Relaxed point defects in CoRu3 (P-6m2)

Each is one defect in a periodic cell, named by the atoms that it adds and removes. Nearby atoms may have rearranged, and its site needn't be the most stable one. Unless it was free, the lattice is the bulk crystal's, which may come from another functional.

One Co vacancy (Co11Ru36, net moment 20.2 μB), relaxed in r2SCAN:
47
Lattice="8.0315 4.637 0 -8.0315 4.637 0 2.6772 4.637 8.337" pbc="T T T"
Co -4.053 2.34 0
Co 4.053 2.34 0
Co -1.348 2.4 0.001
Co 1.348 2.4 -0.001
Co -5.279 4.605 0.001
Co 0 4.594 0
Co 2.677 4.637 0.003
Co 5.279 4.605 -0.001
Co -1.405 6.906 0.001
Co 1.405 6.906 -0.001
Ru 0 1.532 2.025
Ru -5.363 6.18 2.043
Ru 0.002 6.191 2.043
Ru 5.361 6.177 2.043
Ru -1.327 8.508 2.025
Ru 1.327 8.508 2.025
Ru -4.006 3.861 2.066
Ru -1.34 3.874 2.066
Ru 1.344 3.874 2.071
Ru 4.005 3.864 2.071
Ru -2.685 6.176 2.066
Ru 2.683 6.173 2.071
Ru 0 9.274 4.142
Ru 1.336 2.32 4.169
Ru -2.677 4.637 4.169
Ru 0.007 4.64 4.179
Ru 2.677 4.637 4.195
Ru 4.015 6.947 4.179
Ru 6.694 6.947 4.158
Ru -4.022 6.96 4.179
Ru -1.332 6.96 4.158
Ru 1.342 6.957 4.169
Ru -2.677 9.27 4.169
Ru 2.67 9.277 4.158
Ru 0.008 6.18 6.294
Ru 2.677 6.169 6.312
Ru 5.347 6.177 6.294
Ru -4.027 8.508 6.312
Ru -1.328 8.5 6.266
Ru 1.334 8.511 6.266
Ru 4.018 8.511 6.271
Ru 6.683 8.498 6.271
Ru 9.382 8.508 6.312
Ru -0.006 10.81 6.266
Ru 2.676 10.828 6.294
Ru 5.362 10.813 6.271
Co 0 9.274 8.334

One Ru vacancy (Co12Ru35, net moment 21.5 μB), relaxed in r2SCAN:
47
Lattice="8.0315 4.637 0 -8.0315 4.637 0 2.6772 4.637 8.337" pbc="T T T"
Co -0.003 0.067 0.04
Co -1.28 2.288 0.04
Co 1.282 2.283 0.04
Ru -4.013 3.864 2.05
Ru -1.331 3.852 2.049
Ru 1.332 3.851 2.046
Ru 4.015 3.862 2.05
Ru -5.369 6.182 2.049
Ru -0.001 6.185 2.05
Ru 5.369 6.184 2.046
Ru -1.332 8.514 2.049
Ru 1.33 8.513 2.046
Ru -2.677 6.183 2.061
Ru 2.677 6.183 2.057
Ru 0.001 4.625 4.161
Ru 2.681 4.636 4.159
Ru 5.364 4.644 4.161
Ru 6.723 6.938 4.166
Ru 9.34 6.938 4.166
Ru -4.013 6.961 4.168
Ru -1.335 6.951 4.168
Ru 1.336 6.952 4.159
Ru 4.014 6.959 4.159
Ru 0 9.309 4.166
Ru 2.666 9.279 4.161
Ru 5.349 9.273 4.168
Ru 0.008 6.183 6.288
Ru 2.677 6.183 6.257
Ru 5.351 6.193 6.289
Ru -4.02 8.508 6.288
Ru -1.329 8.501 6.275
Ru 1.331 8.493 6.289
Ru 4.012 8.494 6.288
Ru 6.688 8.493 6.275
Ru 9.381 8.499 6.289
Ru 0 10.82 6.277
Ru 2.673 10.828 6.275
Ru 5.354 10.82 6.272
Co -1.353 6.962 8.333
Co -2.671 9.269 8.328
Co -0.009 9.282 8.334
Co 2.678 9.281 8.328
Co 5.367 9.283 8.333
Co 8.024 9.271 8.328
Co -1.327 11.596 8.334
Co 1.336 11.581 8.334
Co 4.017 11.577 8.333
